Relaxed structures from a DFT study of H at the coincidence interface of Mo(110) with Ru(0001)

They can include metastable forms and reference structures, such as a clean host or a free molecule. Learned potentials proposed many of the starting structures, and made any amorphous part.

A periodic cell (HMo89Ru64), relaxed in r2SCAN with the first 31 atoms held:
154
Lattice="-5.4571 -7.7175 0 11.8238 -2.5725 0 -0.0549 -0.0776 21.9907" pbc="T T T"
Ru -0.762 -8.306 18.39
Ru -5.352 -7.652 18.4
Ru 6.519 -7.525 18.443
Ru 1.784 -7.045 18.424
Ru 4.373 -6.079 18.427
Ru -0.421 -5.485 18.424
Ru 6.842 -4.699 18.4
Ru 9.372 -3.754 18.443
Ru 4.514 -3.25 18.439
Ru -0.374 -2.723 18.427
Ru 2.247 -1.646 18.439
Ru 4.053 -8.742 18.524
Ru -2.884 -6.584 18.488
Ru 9.046 -6.485 18.524
Ru 7.026 -2.016 18.488
Ru 2.083 -4.283 18.559
Mo -3.232 -7.916 20.695
Mo 2.267 -7.928 20.73
Mo 4.991 -7.882 20.741
Mo 7.729 -7.918 20.704
Mo -0.415 -7.815 20.73
Mo 1.317 -5.367 20.724
Mo 6.768 -5.431 20.709
Mo -1.415 -5.324 20.73
Mo 4.039 -5.251 20.724
Mo 9.545 -5.314 20.741
Mo 0.518 -2.761 20.724
Mo 5.887 -2.788 20.695
Mo 11.262 -2.821 20.709
Mo 3.181 -2.73 20.727
Mo 8.598 -2.744 20.704
Mo 1.415 -9.116 0.953
Mo 4.14 -9.122 0.962
Mo 6.867 -9.123 0.956
Mo -2.227 -6.542 0.95
Mo 0.51 -6.535 0.985
Mo 3.23 -6.537 0.97
Mo 5.958 -6.546 0.967
Mo 8.683 -6.547 0.962
Mo -0.399 -3.968 0.968
Mo 2.328 -3.962 0.973
Mo 5.058 -3.967 0.957
Mo 7.773 -3.977 0.955
Mo 10.504 -3.973 0.97
Mo 1.414 -1.39 0.956
Mo 4.148 -1.385 0.956
Mo -3.118 -7.825 3.193
Mo -0.386 -7.822 3.187
Mo 2.343 -7.827 3.19
Mo 5.072 -7.828 3.193
Mo 7.797 -7.829 3.183
Mo 1.435 -5.252 3.195
Mo 4.163 -5.251 3.193
Mo 6.889 -5.259 3.187
Mo 9.617 -5.254 3.193
Mo -1.301 -5.25 3.192
Mo 0.527 -2.679 3.189
Mo 3.254 -2.677 3.189
Mo 5.98 -2.681 3.19
Mo 8.704 -2.682 3.187
Mo 11.434 -2.686 3.186
Mo 1.454 -9.109 5.426
Mo 4.175 -9.108 5.415
Mo 6.903 -9.117 5.426
Mo -2.187 -6.538 5.42
Mo 0.543 -6.536 5.422
Mo 3.274 -6.532 5.425
Mo 5.999 -6.54 5.424
Mo 8.729 -6.535 5.424
Mo -0.364 -3.965 5.421
Mo 2.362 -3.96 5.434
Mo 5.093 -3.966 5.42
Mo 7.814 -3.964 5.42
Mo 10.547 -3.969 5.413
Mo 1.452 -1.395 5.419
Mo 4.186 -1.39 5.426
Mo -3.079 -7.825 7.646
Mo -0.353 -7.812 7.63
Mo 5.105 -7.826 7.645
Mo 7.842 -7.823 7.626
Mo -1.259 -5.234 7.65
Mo 1.478 -5.247 7.65
Mo 8.758 -2.68 7.642
Mo 2.382 -7.814 7.657
Mo 4.21 -5.254 7.656
Mo 6.936 -5.252 7.654
Mo 9.673 -5.244 7.658
Mo 0.552 -2.662 7.665
Mo 3.308 -2.678 7.654
Mo 6.016 -2.675 7.662
Mo 11.465 -2.69 7.659
H 9.843 -3.578 8.901
Mo 6.925 -9.154 9.841
Mo 0.527 -6.558 9.845
Mo 1.5 -9.156 9.875
Mo 4.206 -9.091 9.898
Mo 6.079 -6.632 9.855
Mo -2.224 -6.52 9.865
Mo 3.331 -6.48 9.892
Mo 8.81 -6.489 9.879
Mo 2.376 -3.973 9.888
Mo 5.117 -4.004 9.889
Mo -0.281 -3.913 9.867
Mo 7.903 -3.946 9.872
Mo 1.522 -1.422 9.863
Mo 4.261 -1.305 9.867
Ru 8.062 -7.753 12.027
Ru 5.642 -8.856 12.129
Ru 0.786 -8.304 12.144
Ru -3.928 -7.839 12.095
Ru 1.122 -5.586 12.077
Ru 3.619 -4.567 12.142
Ru -1.265 -4.08 12.144
Ru 10.879 -3.846 12.072
Ru 6.153 -3.362 12.112
Ru 1.211 -2.88 12.081
Ru 8.579 -2.323 12.062
Ru 3.323 -7.356 12.18
Ru -1.321 -6.815 12.154
Ru 5.779 -6.006 12.189
Ru 8.332 -5.012 12.151
Ru 3.702 -1.916 12.152
Ru 6.325 -10.298 14.188
Ru -0.761 -8.266 14.237
Ru 6.541 -7.542 14.242
Ru 1.759 -7.062 14.239
Ru -2.97 -6.586 14.234
Ru -0.477 -5.471 14.236
Ru 9.309 -3.722 14.216
Ru 4.524 -3.264 14.25
Ru -0.317 -2.737 14.2
Ru 2.176 -1.62 14.239
Ru 4.049 -8.734 14.285
Ru 9.023 -6.473 14.276
Ru 4.254 -5.999 14.265
Ru 6.798 -4.803 14.258
Ru 2.023 -4.319 14.261
Ru 7.014 -2.059 14.255
Ru 5.645 -8.849 16.328
Ru 0.855 -8.358 16.333
Ru -3.861 -7.878 16.289
Ru 8.127 -7.755 16.315
Ru -1.379 -6.781 16.328
Ru 5.898 -6.095 16.34
Ru 1.127 -5.601 16.296
Ru 8.409 -5.011 16.334
Ru 3.608 -4.554 16.338
Ru -1.188 -4.058 16.336
Ru 10.905 -3.844 16.333
Ru 6.102 -3.339 16.303
Ru 1.28 -2.912 16.321
Ru 8.602 -2.304 16.314
Ru 3.786 -1.839 16.306
Ru 3.353 -7.287 16.353

A periodic cell (HMo90Ru64), relaxed in r2SCAN with the first 31 atoms held:
155
Lattice="-5.4571 -7.7175 0 11.8238 -2.5725 0 -0.0549 -0.0776 21.9907" pbc="T T T"
Ru -0.762 -8.306 18.39
Ru -5.352 -7.652 18.4
Ru 6.519 -7.525 18.443
Ru 1.784 -7.045 18.424
Ru 4.373 -6.079 18.427
Ru -0.421 -5.485 18.424
Ru 6.842 -4.699 18.4
Ru 9.372 -3.754 18.443
Ru 4.514 -3.25 18.439
Ru -0.374 -2.723 18.427
Ru 2.247 -1.646 18.439
Ru 4.053 -8.742 18.524
Ru -2.884 -6.584 18.488
Ru 9.046 -6.485 18.524
Ru 7.026 -2.016 18.488
Ru 2.083 -4.283 18.559
Mo -3.232 -7.916 20.695
Mo 2.267 -7.928 20.73
Mo 4.991 -7.882 20.741
Mo 7.729 -7.918 20.704
Mo -0.415 -7.815 20.73
Mo 1.317 -5.367 20.724
Mo 6.768 -5.431 20.709
Mo -1.415 -5.324 20.73
Mo 4.039 -5.251 20.724
Mo 9.545 -5.314 20.741
Mo 0.518 -2.761 20.724
Mo 5.887 -2.788 20.695
Mo 11.262 -2.821 20.709
Mo 3.181 -2.73 20.727
Mo 8.598 -2.744 20.704
Mo 1.396 -9.12 0.946
Mo 6.847 -9.128 0.949
Mo -2.247 -6.545 0.945
Mo 5.037 -3.97 0.949
Mo 7.754 -3.981 0.949
Mo 1.396 -1.394 0.95
Mo 4.13 -1.39 0.948
Mo 4.119 -9.126 0.955
Mo 5.94 -6.553 0.961
Mo 8.664 -6.551 0.955
Mo 0.491 -6.539 0.977
Mo 3.211 -6.539 0.962
Mo -0.417 -3.972 0.961
Mo 2.308 -3.966 0.967
Mo 10.484 -3.978 0.961
Mo -3.151 -7.836 3.179
Mo -0.421 -7.83 3.176
Mo 2.306 -7.835 3.178
Mo 5.032 -7.835 3.179
Mo 7.76 -7.838 3.175
Mo -1.335 -5.26 3.176
Mo 1.397 -5.26 3.183
Mo 4.127 -5.259 3.179
Mo 6.849 -5.265 3.17
Mo 9.581 -5.264 3.179
Mo 0.488 -2.685 3.179
Mo 3.218 -2.685 3.177
Mo 5.941 -2.689 3.179
Mo 8.668 -2.693 3.175
Mo 11.397 -2.693 3.17
Mo 1.396 -9.122 5.401
Mo 4.124 -9.123 5.396
Mo 6.854 -9.128 5.402
Mo -2.243 -6.55 5.401
Mo 5.941 -6.552 5.403
Mo 8.671 -6.551 5.395
Mo 0.488 -6.547 5.403
Mo 3.216 -6.546 5.407
Mo -0.418 -3.974 5.407
Mo 2.309 -3.975 5.406
Mo 5.036 -3.978 5.405
Mo 7.757 -3.977 5.402
Mo 10.49 -3.982 5.404
Mo 1.396 -1.404 5.403
Mo 4.129 -1.4 5.408
Mo -3.149 -7.839 7.643
Mo -0.42 -7.831 7.61
Mo 2.312 -7.838 7.628
Mo 5.032 -7.845 7.615
Mo 7.765 -7.844 7.616
Mo -1.335 -5.258 7.623
Mo 1.404 -5.256 7.625
Mo 4.129 -5.277 7.633
Mo 6.856 -5.278 7.619
Mo 9.578 -5.268 7.61
Mo 0.489 -2.691 7.641
Mo 3.212 -2.678 7.614
Mo 5.952 -2.686 7.64
Mo 8.669 -2.694 7.62
Mo 11.392 -2.699 7.621
H 3.664 -2.912 9.413
Mo 6.846 -9.158 9.838
Mo 5.975 -6.667 9.848
Mo 0.472 -6.577 9.822
Mo 7.756 -3.996 9.839
Mo 10.397 -3.999 9.848
Mo 1.429 -9.18 9.863
Mo 4.135 -9.09 9.857
Mo -2.304 -6.525 9.861
Mo 3.221 -6.507 9.874
Mo 8.698 -6.522 9.855
Mo 5.062 -4.065 9.89
Mo -0.392 -3.96 9.867
Mo 2.25 -4.039 9.919
Mo 1.363 -1.426 9.88
Mo 4.222 -1.209 9.908
Ru 8.076 -7.76 12.024
Ru 8.627 -2.36 12.031
Ru 0.818 -8.307 12.145
Ru -3.873 -7.841 12.108
Ru -1.294 -6.812 12.146
Ru 1.146 -5.594 12.053
Ru 3.642 -4.583 12.137
Ru 6.168 -3.364 12.106
Ru 1.269 -2.907 12.132
Ru 5.661 -8.867 12.154
Ru 3.382 -7.356 12.168
Ru 5.847 -5.988 12.183
Ru 8.382 -5.007 12.159
Ru -1.253 -4.071 12.164
Ru 3.751 -1.905 12.188
Ru -0.8 -1.287 12.188
Ru -0.731 -8.261 14.236
Ru 6.559 -7.541 14.244
Ru 1.795 -7.067 14.23
Ru -2.939 -6.581 14.242
Ru -0.453 -5.476 14.232
Ru 9.336 -3.719 14.245
Ru 7.044 -2.062 14.243
Ru 6.38 -10.257 14.259
Ru 4.068 -8.742 14.287
Ru 9.037 -6.469 14.285
Ru 4.289 -5.997 14.256
Ru 6.836 -4.795 14.257
Ru 2.046 -4.329 14.271
Ru 4.546 -3.276 14.257
Ru -0.274 -2.767 14.258
Ru 2.202 -1.621 14.256
Ru 5.648 -8.836 16.343
Ru 0.871 -8.358 16.33
Ru -3.831 -7.878 16.305
Ru 8.138 -7.753 16.321
Ru -1.36 -6.781 16.329
Ru 5.912 -6.088 16.339
Ru 1.142 -5.61 16.295
Ru 8.422 -5.013 16.344
Ru 3.623 -4.559 16.338
Ru 10.923 -3.842 16.339
Ru 6.119 -3.338 16.302
Ru 1.305 -2.92 16.338
Ru 8.612 -2.301 16.322
Ru 3.807 -1.84 16.31
Ru 3.366 -7.286 16.351
Ru -1.182 -4.07 16.351

A periodic cell (HMo90Ru64), relaxed in r2SCAN with the first 31 atoms held:
155
Lattice="-5.4571 -7.7175 0 11.8238 -2.5725 0 -0.0549 -0.0776 21.9907" pbc="T T T"
Ru -0.762 -8.306 18.39
Ru -5.352 -7.652 18.4
Ru 6.519 -7.525 18.443
Ru 1.784 -7.045 18.424
Ru 4.373 -6.079 18.427
Ru -0.421 -5.485 18.424
Ru 6.842 -4.699 18.4
Ru 9.372 -3.754 18.443
Ru 4.514 -3.25 18.439
Ru -0.374 -2.723 18.427
Ru 2.247 -1.646 18.439
Ru 4.053 -8.742 18.524
Ru -2.884 -6.584 18.488
Ru 9.046 -6.485 18.524
Ru 7.026 -2.016 18.488
Ru 2.083 -4.283 18.559
Mo -3.232 -7.916 20.695
Mo 2.267 -7.928 20.73
Mo 4.991 -7.882 20.741
Mo 7.729 -7.918 20.704
Mo -0.415 -7.815 20.73
Mo 1.317 -5.367 20.724
Mo 6.768 -5.431 20.709
Mo -1.415 -5.324 20.73
Mo 4.039 -5.251 20.724
Mo 9.545 -5.314 20.741
Mo 0.518 -2.761 20.724
Mo 5.887 -2.788 20.695
Mo 11.262 -2.821 20.709
Mo 3.181 -2.73 20.727
Mo 8.598 -2.744 20.704
Mo 1.399 -9.118 0.945
Mo 6.85 -9.126 0.949
Mo -2.245 -6.543 0.945
Mo 5.04 -3.968 0.949
Mo 7.757 -3.979 0.948
Mo 1.399 -1.392 0.95
Mo 4.132 -1.388 0.948
Mo 4.122 -9.124 0.955
Mo 5.943 -6.55 0.962
Mo 0.494 -6.537 0.977
Mo 3.214 -6.536 0.961
Mo 8.667 -6.549 0.955
Mo -0.414 -3.97 0.961
Mo 2.31 -3.963 0.967
Mo 10.488 -3.976 0.961
Mo -3.145 -7.831 3.179
Mo -0.417 -7.826 3.175
Mo 2.311 -7.83 3.178
Mo 5.037 -7.831 3.178
Mo 7.766 -7.834 3.175
Mo -1.329 -5.256 3.177
Mo 1.402 -5.254 3.183
Mo 4.132 -5.253 3.179
Mo 6.854 -5.26 3.17
Mo 9.587 -5.26 3.179
Mo 0.493 -2.681 3.18
Mo 3.222 -2.68 3.178
Mo 5.946 -2.684 3.178
Mo 8.674 -2.688 3.175
Mo 11.402 -2.689 3.17
Mo 1.401 -9.116 5.398
Mo 4.131 -9.115 5.397
Mo 6.859 -9.12 5.399
Mo -2.232 -6.544 5.399
Mo 0.495 -6.54 5.406
Mo 3.225 -6.536 5.404
Mo 5.95 -6.546 5.403
Mo 8.68 -6.545 5.395
Mo -0.408 -3.97 5.41
Mo 2.317 -3.966 5.412
Mo 5.043 -3.97 5.404
Mo 7.767 -3.971 5.4
Mo 10.496 -3.974 5.405
Mo 1.403 -1.397 5.403
Mo 4.134 -1.395 5.412
Mo -3.147 -7.83 7.633
Mo -0.419 -7.826 7.609
Mo 2.332 -7.832 7.601
Mo 5.045 -7.83 7.619
Mo 7.782 -7.84 7.613
Mo 4.142 -5.253 7.635
Mo 6.867 -5.267 7.618
Mo 9.593 -5.262 7.61
Mo -1.325 -5.249 7.623
Mo 1.419 -5.239 7.634
Mo 0.498 -2.679 7.64
Mo 3.232 -2.674 7.641
Mo 5.953 -2.683 7.635
Mo 8.674 -2.683 7.625
Mo 11.401 -2.689 7.62
H 1.955 -7.532 9.412
Mo 6.856 -9.147 9.835
Mo 6.023 -6.643 9.842
Mo 0.42 -6.55 9.84
Mo 7.761 -4.007 9.837
Mo 10.403 -3.981 9.849
Mo 4.16 -9.087 9.861
Mo -2.299 -6.538 9.86
Mo 8.729 -6.522 9.854
Mo 3.34 -6.412 9.921
Mo 2.316 -3.962 9.893
Mo 5.03 -3.979 9.881
Mo -0.363 -3.935 9.871
Mo 6.858 -1.538 9.903
Mo 1.399 -1.422 9.879
Mo 4.181 -1.3 9.851
Ru 8.074 -7.761 12.018
Ru 1.147 -5.589 12.046
Ru 8.632 -2.364 12.03
Ru 0.796 -8.308 12.149
Ru -3.882 -7.836 12.108
Ru -1.294 -6.813 12.147
Ru 3.632 -4.571 12.148
Ru 6.163 -3.368 12.113
Ru 1.268 -2.912 12.137
Ru 5.658 -8.875 12.152
Ru 3.363 -7.355 12.183
Ru 5.827 -5.999 12.177
Ru 8.376 -5.013 12.159
Ru -1.252 -4.077 12.162
Ru 3.737 -1.927 12.153
Ru -0.806 -1.294 12.191
Ru -0.742 -8.268 14.229
Ru 6.554 -7.54 14.238
Ru 1.784 -7.067 14.235
Ru -2.943 -6.584 14.243
Ru -0.455 -5.478 14.233
Ru 9.332 -3.721 14.244
Ru 7.043 -2.065 14.246
Ru 6.377 -10.261 14.26
Ru 4.066 -8.748 14.284
Ru 9.034 -6.472 14.284
Ru 4.284 -6.001 14.264
Ru 6.83 -4.803 14.254
Ru 2.043 -4.33 14.273
Ru 4.543 -3.272 14.257
Ru -0.278 -2.772 14.26
Ru 2.203 -1.622 14.253
Ru 5.646 -8.837 16.342
Ru 0.867 -8.361 16.331
Ru -3.832 -7.88 16.304
Ru 8.135 -7.755 16.319
Ru -1.362 -6.784 16.329
Ru 5.911 -6.091 16.34
Ru 1.138 -5.61 16.297
Ru 8.419 -5.015 16.343
Ru 3.622 -4.559 16.339
Ru 10.92 -3.844 16.34
Ru 6.118 -3.34 16.302
Ru 1.303 -2.92 16.339
Ru 8.61 -2.303 16.322
Ru 3.804 -1.841 16.31
Ru 3.364 -7.29 16.353
Ru -1.184 -4.072 16.351

A periodic cell (HMo90Ru64), relaxed in r2SCAN with the first 31 atoms held:
155
Lattice="-5.4571 -7.7175 0 11.8238 -2.5725 0 -0.0549 -0.0776 21.9907" pbc="T T T"
Ru -0.762 -8.306 18.39
Ru -5.352 -7.652 18.4
Ru 6.519 -7.525 18.443
Ru 1.784 -7.045 18.424
Ru 4.373 -6.079 18.427
Ru -0.421 -5.485 18.424
Ru 6.842 -4.699 18.4
Ru 9.372 -3.754 18.443
Ru 4.514 -3.25 18.439
Ru -0.374 -2.723 18.427
Ru 2.247 -1.646 18.439
Ru 4.053 -8.742 18.524
Ru -2.884 -6.584 18.488
Ru 9.046 -6.485 18.524
Ru 7.026 -2.016 18.488
Ru 2.083 -4.283 18.559
Mo -3.232 -7.916 20.695
Mo 2.267 -7.928 20.73
Mo 4.991 -7.882 20.741
Mo 7.729 -7.918 20.704
Mo -0.415 -7.815 20.73
Mo 1.317 -5.367 20.724
Mo 6.768 -5.431 20.709
Mo -1.415 -5.324 20.73
Mo 4.039 -5.251 20.724
Mo 9.545 -5.314 20.741
Mo 0.518 -2.761 20.724
Mo 5.887 -2.788 20.695
Mo 11.262 -2.821 20.709
Mo 3.181 -2.73 20.727
Mo 8.598 -2.744 20.704
Mo 1.398 -9.116 0.945
Mo 6.849 -9.124 0.949
Mo -2.245 -6.541 0.945
Mo 5.039 -3.966 0.948
Mo 7.755 -3.977 0.949
Mo 1.398 -1.39 0.95
Mo 4.132 -1.386 0.949
Mo 4.121 -9.122 0.955
Mo 0.493 -6.535 0.977
Mo 3.213 -6.534 0.961
Mo 5.942 -6.548 0.962
Mo 8.667 -6.547 0.955
Mo -0.415 -3.969 0.961
Mo 2.31 -3.962 0.967
Mo 10.486 -3.974 0.961
Mo -3.147 -7.828 3.179
Mo -0.418 -7.822 3.175
Mo 2.31 -7.827 3.177
Mo 5.035 -7.828 3.178
Mo 7.764 -7.831 3.175
Mo -1.331 -5.252 3.177
Mo 1.401 -5.251 3.183
Mo 4.13 -5.251 3.179
Mo 6.853 -5.257 3.169
Mo 9.585 -5.257 3.179
Mo 0.492 -2.677 3.18
Mo 3.221 -2.676 3.177
Mo 5.945 -2.68 3.179
Mo 8.672 -2.684 3.175
Mo 11.401 -2.686 3.17
Mo 1.401 -9.111 5.4
Mo 4.131 -9.112 5.397
Mo 6.859 -9.116 5.4
Mo -2.237 -6.538 5.4
Mo 0.493 -6.535 5.403
Mo 3.222 -6.533 5.406
Mo 5.948 -6.541 5.403
Mo 8.677 -6.539 5.397
Mo -0.413 -3.963 5.409
Mo 2.315 -3.96 5.41
Mo 5.041 -3.965 5.402
Mo 7.765 -3.967 5.4
Mo 10.496 -3.97 5.404
Mo 1.401 -1.392 5.404
Mo 4.133 -1.389 5.411
Mo -3.145 -7.826 7.636
Mo -0.415 -7.817 7.606
Mo 2.323 -7.82 7.619
Mo 5.042 -7.826 7.612
Mo 7.775 -7.832 7.619
Mo 6.862 -5.26 7.623
Mo 9.587 -5.256 7.614
Mo -1.329 -5.243 7.624
Mo 1.411 -5.24 7.628
Mo 4.14 -5.243 7.632
Mo 0.497 -2.674 7.64
Mo 3.229 -2.668 7.64
Mo 5.953 -2.677 7.635
Mo 8.677 -2.678 7.616
Mo 11.399 -2.684 7.625
Mo 1.43 -9.17 9.835
Mo 6.857 -9.135 9.836
Mo 0.443 -6.559 9.802
Mo 5.986 -6.635 9.848
Mo 3.257 -6.456 9.845
Mo 7.751 -3.972 9.834
Mo 4.152 -9.076 9.854
Mo -2.293 -6.534 9.861
Mo 8.714 -6.516 9.857
Mo 2.316 -3.959 9.886
Mo 5.023 -3.977 9.876
Mo 10.399 -3.979 9.85
Mo -0.362 -3.934 9.866
Mo 1.398 -1.417 9.883
Mo 4.194 -1.299 9.851
H 1.853 -7.409 11.016
Ru 8.08 -7.766 12.025
Ru 1.14 -5.567 12.034
Ru 8.634 -2.374 12.022
Ru -3.881 -7.834 12.108
Ru 3.644 -4.586 12.137
Ru 6.173 -3.365 12.1
Ru 1.268 -2.921 12.136
Ru 3.736 -1.93 12.15
Ru 5.665 -8.876 12.152
Ru 0.788 -8.348 12.178
Ru 3.401 -7.348 12.178
Ru -1.306 -6.819 12.152
Ru 5.846 -6.004 12.186
Ru 8.378 -5.008 12.152
Ru -1.249 -4.088 12.159
Ru -0.801 -1.299 12.19
Ru -0.754 -8.27 14.24
Ru 6.558 -7.545 14.243
Ru 1.789 -7.068 14.237
Ru -2.941 -6.585 14.245
Ru -0.452 -5.482 14.229
Ru 9.335 -3.722 14.244
Ru 7.046 -2.074 14.247
Ru 6.378 -10.262 14.258
Ru 4.071 -8.752 14.289
Ru 9.035 -6.47 14.282
Ru 4.29 -6.002 14.262
Ru 6.833 -4.799 14.255
Ru 2.047 -4.334 14.268
Ru 4.542 -3.275 14.254
Ru -0.278 -2.776 14.26
Ru 2.204 -1.626 14.252
Ru 5.647 -8.84 16.343
Ru 0.867 -8.362 16.33
Ru -3.832 -7.881 16.304
Ru 8.137 -7.755 16.32
Ru -1.36 -6.783 16.334
Ru 5.913 -6.091 16.341
Ru 1.14 -5.611 16.295
Ru 8.421 -5.015 16.342
Ru 3.622 -4.562 16.341
Ru -1.183 -4.074 16.35
Ru 10.921 -3.846 16.341
Ru 6.117 -3.341 16.302
Ru 1.303 -2.923 16.338
Ru 8.612 -2.305 16.325
Ru 3.803 -1.845 16.31
Ru 3.366 -7.291 16.351

A slab (HMo90Ru64), relaxed in r2SCAN with the first 31 atoms held:
155
Lattice="-5.4571 -7.7175 0 11.8238 -2.5725 0 0 0 32.57" pbc="T T F"
Ru -0.761 -8.306 12.695
Ru -5.352 -7.652 12.705
Ru 6.519 -7.525 12.748
Ru 1.785 -7.045 12.729
Ru 4.373 -6.079 12.733
Ru -0.421 -5.485 12.729
Ru 6.843 -4.699 12.705
Ru 9.372 -3.754 12.748
Ru 4.515 -3.25 12.744
Ru -0.373 -2.723 12.733
Ru 2.247 -1.647 12.744
Ru 4.053 -8.742 12.829
Ru -2.884 -6.584 12.793
Ru 9.047 -6.485 12.829
Ru 7.027 -2.016 12.793
Ru 2.083 -4.283 12.865
Mo -3.232 -7.916 15
Mo 2.268 -7.928 15.035
Mo 4.991 -7.882 15.046
Mo 7.729 -7.918 15.009
Mo -0.414 -7.815 15.035
Mo 1.317 -5.367 15.029
Mo 6.769 -5.432 15.014
Mo -1.415 -5.324 15.035
Mo 4.04 -5.251 15.029
Mo 9.545 -5.314 15.046
Mo 0.519 -2.761 15.029
Mo 5.887 -2.788 15
Mo 11.263 -2.821 15.014
Mo 3.182 -2.73 15.032
Mo 8.598 -2.745 15.009
Ru 5.663 -8.871 6.51
Ru 0.883 -8.382 6.509
Ru -3.888 -7.896 6.503
Ru 8.158 -7.739 6.5
Ru 3.388 -7.262 6.51
Ru -1.378 -6.782 6.509
Ru 5.892 -6.131 6.517
Ru 1.119 -5.647 6.506
Ru 8.392 -5.009 6.511
Ru 3.622 -4.538 6.5
Ru -1.158 -4.049 6.509
Ru 10.896 -3.88 6.516
Ru 6.125 -3.402 6.502
Ru 1.332 -2.921 6.499
Ru 8.626 -2.281 6.501
Ru 3.842 -1.798 6.5
Ru 4.069 -8.707 8.543
Ru -0.704 -8.227 8.517
Ru 6.582 -7.569 8.536
Ru 1.802 -7.082 8.523
Ru -2.963 -6.594 8.529
Ru 4.302 -5.973 8.528
Ru -0.46 -5.482 8.523
Ru 6.815 -4.826 8.518
Ru 2.04 -4.347 8.53
Ru -2.748 -3.888 8.543
Ru 9.312 -3.711 8.535
Ru 4.531 -3.246 8.519
Ru -0.248 -2.756 8.528
Ru 11.819 -2.577 8.518
Ru 7.045 -2.095 8.529
Ru 2.247 -1.632 8.518
Ru 5.652 -8.851 10.636
Ru 0.877 -8.367 10.633
Ru -3.839 -7.895 10.604
Ru 8.15 -7.749 10.628
Ru 3.374 -7.273 10.642
Ru -1.364 -6.781 10.633
Ru 5.911 -6.1 10.631
Ru 1.142 -5.616 10.607
Ru 8.412 -5.015 10.636
Ru 3.626 -4.55 10.638
Ru -1.166 -4.063 10.641
Ru 6.111 -3.354 10.604
Ru 1.317 -2.92 10.638
Ru 8.619 -2.291 10.628
Ru 3.819 -1.828 10.597
Ru -0.904 -1.281 10.631
Mo 6.792 -9.203 17.246
Mo -2.302 -6.62 17.243
Mo 7.7 -4.057 17.246
Mo 4.982 -4.046 17.247
Mo 1.342 -1.47 17.248
Mo 4.076 -1.466 17.246
Mo 6.798 -1.479 17.244
Mo 4.066 -9.2 17.253
Mo 0.434 -6.617 17.275
Mo 3.156 -6.614 17.259
Mo 5.886 -6.626 17.256
Mo 8.61 -6.625 17.254
Mo 10.431 -4.052 17.256
Mo -0.472 -4.048 17.259
Mo 2.253 -4.043 17.262
Mo -3.208 -7.909 19.474
Mo -0.478 -7.906 19.469
Mo 2.252 -7.912 19.475
Mo 4.977 -7.907 19.474
Mo 7.706 -7.912 19.47
Mo -1.393 -5.334 19.473
Mo 1.34 -5.336 19.48
Mo 4.07 -5.332 19.472
Mo 6.794 -5.339 19.469
Mo 9.526 -5.335 19.474
Mo 0.433 -2.761 19.472
Mo 3.163 -2.759 19.474
Mo 5.887 -2.763 19.475
Mo 8.611 -2.765 19.471
Mo 11.341 -2.767 19.467
Mo 1.336 -9.194 21.705
Mo 4.069 -9.195 21.703
Mo 6.795 -9.193 21.7
Mo -2.296 -6.625 21.699
Mo 0.43 -6.622 21.703
Mo 3.158 -6.622 21.707
Mo 5.886 -6.621 21.701
Mo 8.614 -6.621 21.701
Mo -0.478 -4.051 21.704
Mo 10.435 -4.05 21.699
Mo 2.25 -4.048 21.704
Mo 4.979 -4.05 21.706
Mo 7.706 -4.049 21.705
Mo 1.339 -1.475 21.7
Mo 4.07 -1.479 21.71
Mo -3.211 -7.905 23.936
Mo 2.256 -7.907 23.946
Mo 4.979 -7.911 23.945
Mo 7.708 -7.91 23.941
Mo -1.391 -5.335 23.941
Mo 1.34 -5.334 23.947
Mo 4.069 -5.342 23.946
Mo 6.797 -5.339 23.947
Mo 9.525 -5.337 23.941
Mo 0.428 -2.762 23.942
Mo 8.619 -2.763 23.944
Mo 11.345 -2.762 23.945
Mo -0.481 -7.908 23.954
Mo 3.159 -2.763 23.953
Mo 5.89 -2.765 23.956
Mo 4.065 -9.198 26.073
Mo 6.806 -9.202 26.068
Mo -2.302 -6.619 26.071
Mo 0.424 -6.615 26.063
Mo 3.164 -6.626 26.059
Mo 5.89 -6.619 26.068
Mo 8.624 -6.624 26.076
Mo 4.991 -4.06 26.098
Mo 7.741 -4.076 26.066
Mo 10.438 -4.053 26.075
Mo -0.483 -4.046 26.069
Mo 2.241 -4.044 26.064
Mo 1.338 -1.473 26.071
Mo 4.045 -1.459 26.084
Mo 6.812 -1.492 26.094
H 5.344 -2.382 27.173
